Relaxed structures: P42/nmc ZrO2(101) on P-3m1 CaMg2As2(0001)

2 cells of ZrO2(101) on 3 of CaMg2As2(0001), with [1-1-1] along [1-100]; the film is strained by +4.4% and +2.9% in the plane and −3.2% along its normal. The learned potential PET-MAD placed the film on the substrate, for up to three pairs of terminations. DFT then relaxed up to 6 Å on each side of the interface, with the rest of the substrate held and the rest of the film rigid, and the same atoms of each slab alone.

The interface (18 As, 9 Ca, 18 Mg, 56 O and 28 Zr atoms), relaxed in r2SCAN+rVV10:
129
Lattice="0 7.5092 0 -6.5032 -3.7546 0 0 0 53.76" pbc="T T F"
Mg -4.338 -2.499 6.982
Mg -2.171 1.256 6.982
Mg -0.003 5.011 6.982
As -2.17 -1.248 7.601
As -4.337 2.506 7.601
As -0.002 2.506 7.601
Ca -6.5 -3.75 9.435
Ca -4.332 0.004 9.435
Ca -2.164 3.759 9.435
As -4.335 -2.504 11.183
As -2.167 1.251 11.183
As 0 5.006 11.183
Mg -2.168 -1.252 12.001
Mg -4.335 2.503 12.001
Mg 0 2.503 12.001
Mg -4.335 -2.503 13.903
Mg -2.168 1.251 13.903
Mg 0 5.006 13.903
As -2.168 -1.252 14.722
As -4.335 2.503 14.722
As 0 2.503 14.722
Ca -4.335 0 16.502
Ca 0 0 16.502
Ca -2.168 3.755 16.502
As -4.335 -2.503 18.282
As -2.168 1.251 18.282
As 0 5.006 18.282
Mg -2.168 -1.252 19.101
Mg -4.335 2.503 19.101
Mg 0 2.503 19.101
Mg -4.335 -2.503 21.003
Mg -2.168 1.251 21.003
Mg 0 5.006 21.003
As -4.332 2.51 21.828
As -0.01 2.502 21.813
As -2.164 6.253 21.825
Ca -2.133 3.743 23.549
Ca -4.349 0.032 23.597
Ca -0.035 -0.014 23.614
As -4.436 -2.384 25.23
As -2.239 1.12 25.529
As -6.372 1.22 25.501
Mg -4.246 2.73 26.013
Mg -2.179 6.03 26.041
Mg -0.121 2.447 26.145
O -4.074 3.395 27.891
O -1.874 5.759 27.962
O -0.405 1.933 28.105
O -4.124 -0.243 28.54
Zr -4.896 -2.218 28.661
Zr -1.683 0.128 28.652
Zr -4.841 1.671 28.895
Zr -1.841 3.75 28.923
O -2.757 1.86 29.39
O -6.159 3.425 29.422
O -0.048 4.379 29.499
O -3.264 4.831 29.883
O -5.588 -1.825 30.628
O -1.988 -0.194 30.665
O -4.797 1.623 31.027
O -1.666 3.352 31.169
Zr -6.075 -0.071 31.507
Zr -2.698 1.544 31.573
Zr -6.08 3.615 31.589
Zr -2.791 5.449 31.746
O -0.759 5.638 32.163
O -4.193 3.948 32.258
O -3.879 -0.431 32.429
O -0.753 1.255 32.5
O -6.24 -0.045 33.585
O -2.988 1.832 33.585
O -5.976 3.248 33.919
O -2.725 5.126 33.919
Zr -3.927 3.456 34.399
Zr -0.675 5.333 34.399
Zr -3.946 -0.261 34.523
Zr -0.694 1.616 34.523
O -5.155 -1.922 35.016
O -1.904 -0.044 35.016
O -4.89 1.362 35.337
O -1.638 3.239 35.337
O -4.04 3.653 36.448
O -0.788 5.531 36.448
O -3.776 -0.562 36.781
O -0.525 1.315 36.781
Zr -4.978 -2.232 37.262
Zr -1.727 -0.355 37.262
Zr -4.998 1.56 37.386
Zr -1.746 3.438 37.386
O -6.207 -0.1 37.878
O -2.955 1.777 37.878
O -5.941 3.183 38.199
O -2.69 5.061 38.199
O -5.091 -2.035 39.31
O -1.84 -0.157 39.31
O -4.828 1.259 39.644
O -1.576 3.136 39.644
Zr -6.03 -0.411 40.125
Zr -2.778 1.466 40.125
Zr -6.049 3.382 40.249
Zr -2.797 5.259 40.249
O -4.007 3.598 40.741
O -0.755 5.476 40.741
O -3.741 -0.627 41.062
O -0.49 1.25 41.062
O -6.282 -0.294 42.162
O -3.03 1.584 42.162
O -5.818 3.095 42.491
O -2.566 4.973 42.491
Zr -3.741 3.332 42.975
Zr -0.489 5.209 42.975
Zr -3.671 -0.364 43.115
Zr -0.419 1.513 43.115
O -4.899 -2.063 43.592
O -1.648 -0.186 43.592
O -4.943 1.03 43.958
O -1.692 2.907 43.958
O -4.181 3.336 44.962
O -0.929 5.213 44.962
O -3.483 -0.756 45.301
O -0.232 1.122 45.301
Zr -4.636 -2.333 45.778
Zr -1.384 -0.455 45.778
Zr -4.874 1.372 45.968
Zr -1.622 3.249 45.968
O -5.989 -0.378 46.454
O -2.738 1.499 46.454
O -6.128 2.738 46.787
O -2.876 4.616 46.787

The strained slab of P42/nmc ZrO2(101) alone (56 O and 28 Zr atoms), relaxed in r2SCAN+rVV10:
84
Lattice="0 7.5092 0 -6.5032 -3.7546 0 0 0 32" pbc="T T F"
O -1.52 5.627 6.546
O -4.195 3.552 6.586
O -0.592 1.426 6.687
O -3.954 -0.113 6.944
Zr -1.883 -0.094 7.347
Zr -5.2 -2.381 7.401
Zr -4.79 1.73 7.583
Zr -1.876 3.882 7.58
O -6.41 0.368 8.068
O -2.811 1.977 8.091
O -6.091 3.317 8.274
O -3.183 5.108 8.471
O -5.595 -1.902 9.356
O -1.996 -0.112 9.407
O -4.784 1.513 9.712
O -1.672 3.451 9.836
Zr -6.063 -0.1 10.198
Zr -2.7 1.666 10.248
Zr -6.111 3.615 10.347
Zr -2.803 5.462 10.432
O -4.147 3.866 10.893
O -0.769 5.649 10.858
O -3.946 -0.502 11.151
O -0.748 1.331 11.201
O -6.252 -0.043 12.286
O -3.001 1.835 12.286
O -5.989 3.251 12.619
O -2.737 5.128 12.619
Zr -3.939 3.458 13.1
Zr -0.687 5.336 13.1
Zr -3.958 -0.258 13.224
Zr -0.707 1.619 13.224
O -5.168 -1.919 13.716
O -1.916 -0.042 13.716
O -4.902 1.365 14.037
O -1.65 3.242 14.037
O -4.052 3.656 15.148
O -0.801 5.533 15.148
O -3.788 -0.559 15.482
O -0.537 1.318 15.482
Zr -4.991 -2.229 15.963
Zr -1.739 -0.352 15.963
Zr -5.01 1.563 16.087
Zr -1.758 3.441 16.087
O -6.219 -0.098 16.579
O -2.968 1.78 16.579
O -5.954 3.186 16.9
O -2.702 5.063 16.9
O -5.104 -2.032 18.011
O -1.852 -0.155 18.011
O -4.84 1.262 18.344
O -1.589 3.139 18.344
Zr -6.042 -0.408 18.825
Zr -2.791 1.469 18.825
Zr -6.061 3.385 18.949
Zr -2.81 5.262 18.949
O -4.019 3.601 19.441
O -0.768 5.478 19.441
O -3.753 -0.625 19.762
O -0.502 1.253 19.762
O -6.294 -0.291 20.863
O -3.042 1.586 20.863
O -5.83 3.098 21.191
O -2.578 4.975 21.191
Zr -3.753 3.334 21.675
Zr -0.502 5.212 21.675
Zr -3.683 -0.362 21.816
Zr -0.431 1.516 21.816
O -4.912 -2.061 22.292
O -1.66 -0.183 22.292
O -4.955 1.033 22.659
O -1.704 2.91 22.659
O -4.193 3.339 23.663
O -0.941 5.216 23.663
O -3.496 -0.753 24.001
O -0.244 1.124 24.001
Zr -4.648 -2.33 24.479
Zr -1.396 -0.453 24.479
Zr -4.886 1.375 24.668
Zr -1.634 3.252 24.668
O -6.002 -0.376 25.154
O -2.75 1.502 25.154
O -6.14 2.741 25.487
O -2.889 4.618 25.487
